Relaxed point defects in RbTl2I3 (P-3m1)

Each is one defect in a periodic cell, named by the atoms that it adds and removes. Nearby atoms may have rearranged, and its site needn't be the most stable one. Unless it was free, the lattice is the bulk crystal's, which may come from another functional.

Te in place of one I atom (I23Rb8TeTl16, charge -1), relaxed in r2SCAN:
48
Lattice="-6.0753 -10.5228 0 -12.1507 0 0 0 0 -15.0004" pbc="T T T"
Rb -15.166 -5.277 -14.982
Rb -9.128 -5.262 -14.968
Rb -6.054 -0.01 -14.987
I -6.069 -3.516 -13.85
I -15.153 -8.781 -13.739
I -9.14 -8.768 -13.708
I -12.171 -3.521 -13.71
Tl -9.362 -1.578 -12.387
Tl -2.708 -1.551 -12.404
Tl -6.151 -7.249 -12.346
Tl -12.238 -7.09 -12.082
Te -18.212 -10.504 -11.257
I -9.122 -5.279 -11.251
I -3.1 -5.336 -11.259
I -6.096 -0.002 -11.257
Tl -5.951 -3.435 -10.435
Tl -15.457 -8.891 -10.109
Tl -8.818 -8.875 -10.121
Tl -12.026 -3.197 -10.15
I -6.106 -7.008 -8.764
I -9.103 -1.776 -8.797
I -3.059 -1.779 -8.841
I -12.179 -7.019 -8.66
Rb -9.123 -5.26 -7.521
Rb -3.062 -5.255 -7.536
Rb -12.161 -0.027 -7.462
Rb -6.076 -0.019 -7.532
I -15.216 -8.787 -6.122
I -9.11 -8.799 -6.136
I -12.159 -3.496 -6.129
I -6.084 -3.51 -6.117
Tl -12.213 -7.039 -4.952
Tl -6.111 -7.027 -4.913
Tl -9.147 -1.777 -4.91
Tl -3.099 -1.788 -4.907
I -15.191 -5.269 -3.76
I -9.113 -5.266 -3.754
I -12.151 -0.005 -3.756
I -6.085 -0.005 -3.757
Tl -15.116 -8.757 -2.575
Tl -9.073 -8.739 -2.607
Tl -12.104 -3.511 -2.596
Tl -6.032 -3.503 -2.559
I -12.147 -7.018 -1.391
I -6.078 -7.035 -1.377
I -9.134 -1.745 -1.371
I -3.004 -1.741 -1.389
Rb -6.064 -10.495 -0.053

Te in place of one I atom (I23Rb8TeTl16, charge +1), loosely relaxed in r2SCAN:
48
Lattice="-6.0753 -10.5228 0 -12.1507 0 0 0 0 -15.0004" pbc="T T T"
I -6.101 -3.587 -13.819
I -15.276 -8.851 -13.673
I -9.069 -8.888 -13.659
Tl -6.131 -7.077 -12.811
Tl -3.316 -1.717 -12.699
Tl -8.789 -1.927 -12.379
I -12.149 -1.496 -12.219
Tl -12.262 -7.271 -12.142
I -9.61 -5.161 -11.504
I -14.917 -5.159 -11.401
I -6.063 -0.11 -11.235
Te -6.062 -9.513 -10.656
Tl -5.618 -3.499 -10.275
Tl -15.037 -8.965 -10.105
Tl -9.257 -8.937 -10.033
Tl -12.162 -3.741 -9.632
I -6.056 -6.962 -9.015
I -9.172 -1.741 -8.871
I -2.996 -1.722 -8.929
I -12.176 -7.112 -8.639
Rb -9.064 -5.253 -7.664
Rb -15.175 -5.305 -7.535
Rb -6.098 -0.163 -7.455
Rb -12.177 -0.135 -7.308
I -6.041 -3.655 -6.281
I -9.114 -8.789 -6.242
I -15.218 -8.824 -6.135
I -12.143 -3.632 -6.148
Tl -12.083 -7.052 -5.16
Tl -6.048 -7.017 -5.001
Tl -9.238 -1.789 -4.827
Tl -3.142 -1.882 -4.68
I -9.083 -5.316 -3.862
I -15.202 -5.306 -3.783
I -0.097 -0.124 -3.803
I -6.057 -0.119 -3.723
Tl -9.094 -8.697 -2.8
Tl -14.952 -8.686 -2.697
Tl -12.139 -3.617 -2.711
Tl -6.152 -3.569 -2.631
I -6.088 -7.039 -1.505
I -12.162 -6.996 -1.346
I -9.22 -1.906 -1.324
I -2.933 -1.928 -1.181
Rb -6.051 -10.405 -0.31
Rb -15.232 -5.431 -0.062
Rb -9.105 -5.423 -0.094
Rb -12.199 -10.508 -0.037

Te in place of one I atom (I23Rb8TeTl16, charge +3), relaxed in r2SCAN:
48
Lattice="-6.0753 -10.5228 0 -12.1507 0 0 0 0 -15.0004" pbc="T T T"
Rb -3.117 -5.354 -14.961
I -9.227 -8.792 -13.766
I -6.131 -3.566 -13.81
I -15.903 -9.018 -12.9
Tl -6.534 -6.852 -12.905
I -12.089 -2.201 -12.75
Tl -3.358 -1.719 -12.84
Tl -8.767 -1.837 -12.418
Tl -12.435 -7.084 -12.088
I -9.327 -5.186 -11.413
Te -5.984 -10.213 -11.167
I -15.03 -5.008 -11.246
I -5.992 -0.098 -11.156
Tl -6.083 -3.589 -10.355
Tl -9.383 -8.455 -10.331
Tl -11.991 -3.722 -9.616
I -2.096 -1.009 -9.599
Tl -14.853 -9.094 -9.514
I -6.003 -7.672 -9.468
I -9.056 -1.855 -8.839
I -12.114 -7.087 -8.719
Rb -15.199 -5.433 -7.535
Rb -9.007 -5.354 -7.523
Rb -5.853 -0.149 -7.4
Rb -11.867 -0.064 -7.186
I -5.941 -3.665 -6.462
I -8.997 -8.808 -6.205
I -12.241 -3.584 -6.178
I -15.029 -8.815 -6.114
Tl -12.107 -7.036 -4.896
Tl -6.216 -7.088 -4.789
Tl -9.02 -1.817 -4.689
Tl -3.069 -1.845 -4.746
I -15.209 -5.307 -3.756
I -9.109 -5.279 -3.815
I -12.168 -0.055 -3.746
I -6.036 -0.076 -3.721
Tl -12.177 -3.487 -2.773
Tl -9.207 -8.787 -2.683
Tl -15.101 -8.676 -2.722
Tl -5.986 -3.594 -2.679
I -6.108 -6.941 -1.353
I -3.007 -1.897 -1.306
I -9.228 -1.722 -1.225
I -12.351 -7.027 -1.148
Rb -6.223 -10.329 -0.303
Rb -9.328 -5.221 -0.148
Rb -6.191 -0.008 -0.038

Te in place of one I atom (I23Rb8TeTl16, atomic moments summing to 0.6 μB), relaxed in r2SCAN:
48
Lattice="-6.0753 -10.5228 0 -12.1507 0 0 0 0 -15.0004" pbc="T T T"
Rb -12.226 -10.509 -14.98
Rb -15.205 -5.334 -14.97
Rb -9.157 -5.277 -14.971
I -9.13 -8.785 -13.729
I -12.19 -3.543 -13.685
I -6.076 -3.514 -13.727
I -15.404 -8.903 -13.481
Tl -2.834 -1.594 -12.619
Tl -6.116 -7.069 -12.369
Tl -9.229 -1.747 -12.365
Tl -12.302 -7.094 -12.179
Te -12.15 -0.003 -11.259
I -6.092 -0.001 -11.26
I -9.105 -5.273 -11.248
I -3.083 -5.321 -11.249
Tl -5.922 -3.416 -10.349
Tl -8.933 -8.709 -10.145
Tl -11.99 -3.389 -10.104
Tl -15.386 -8.863 -9.907
I -2.804 -1.652 -9.087
I -12.159 -7.013 -8.795
I -6.077 -7.01 -8.765
I -9.104 -1.762 -8.785
Rb -5.999 -0.022 -7.565
Rb -9.086 -5.249 -7.498
Rb -3.02 -5.18 -7.55
Rb -18.189 -10.507 -7.404
I -6.014 -3.471 -6.179
I -9.106 -8.789 -6.14
I -15.147 -8.743 -6.14
I -12.15 -3.507 -6.141
Tl -12.18 -7.032 -4.945
Tl -6.1 -6.997 -4.888
Tl -9.1 -1.773 -4.879
Tl -3.08 -1.763 -4.835
I -15.188 -5.266 -3.766
I -6.095 -0.012 -3.751
I -6.071 -10.515 -3.745
I -9.116 -5.27 -3.746
Tl -15.164 -8.757 -2.67
Tl -9.122 -8.739 -2.611
Tl -12.132 -3.542 -2.631
Tl -6.056 -3.521 -2.578
I -6.084 -7.025 -1.357
I -9.135 -1.766 -1.353
I -3.086 -1.783 -1.387
I -12.205 -7.051 -1.346
Rb -0.048 -0.038 -0.11

Te in place of one I atom (I23Rb8TeTl16, charge +2, atomic moments summing to 0.6 μB), loosely relaxed in r2SCAN:
48
Lattice="-6.0753 -10.5228 0 -12.1507 0 0 0 0 -15.0004" pbc="T T T"
I -6.115 -3.561 -13.808
I -9.158 -8.874 -13.726
I -15.621 -8.842 -13.238
Tl -6.479 -6.868 -12.897
Tl -3.34 -1.691 -12.761
Tl -8.775 -1.905 -12.333
I -12.151 -1.666 -12.317
Tl -12.258 -7.202 -12.196
I -9.547 -5.202 -11.496
I -14.857 -5.064 -11.372
I -6.079 -0.031 -11.223
Te -5.921 -9.62 -10.928
Tl -5.547 -3.438 -10.275
Tl -9.246 -8.914 -10.141
Tl -14.909 -9.016 -9.654
Tl -12.114 -3.748 -9.613
I -5.99 -7.132 -9.223
I -2.897 -1.636 -8.974
I -9.12 -1.788 -8.862
I -12.069 -7.147 -8.698
Rb -8.98 -5.297 -7.687
Rb -15.123 -5.313 -7.565
Rb -5.991 -0.206 -7.417
Rb -12.121 -0.118 -7.347
I -5.994 -3.705 -6.346
I -15.174 -8.826 -6.198
I -9.043 -8.766 -6.246
I -12.123 -3.626 -6.128
Tl -12.009 -7.069 -5.144
Tl -6.07 -7.025 -4.937
Tl -9.217 -1.822 -4.775
Tl -3.127 -1.907 -4.711
I -15.212 -5.328 -3.774
I -9.106 -5.311 -3.838
I -12.205 -0.1 -3.825
I -6.033 -0.108 -3.737
Tl -14.971 -8.702 -2.792
Tl -9.109 -8.726 -2.79
Tl -12.2 -3.623 -2.722
Tl -6.126 -3.581 -2.629
I -6.146 -6.985 -1.41
I -9.234 -1.819 -1.275
I -12.278 -7.056 -1.214
I -2.951 -1.962 -1.223
Rb -6.119 -10.383 -0.328
Rb -9.262 -5.305 -0.164
Rb -15.27 -5.458 -0.002
Rb -6.213 -0.005 -0.04
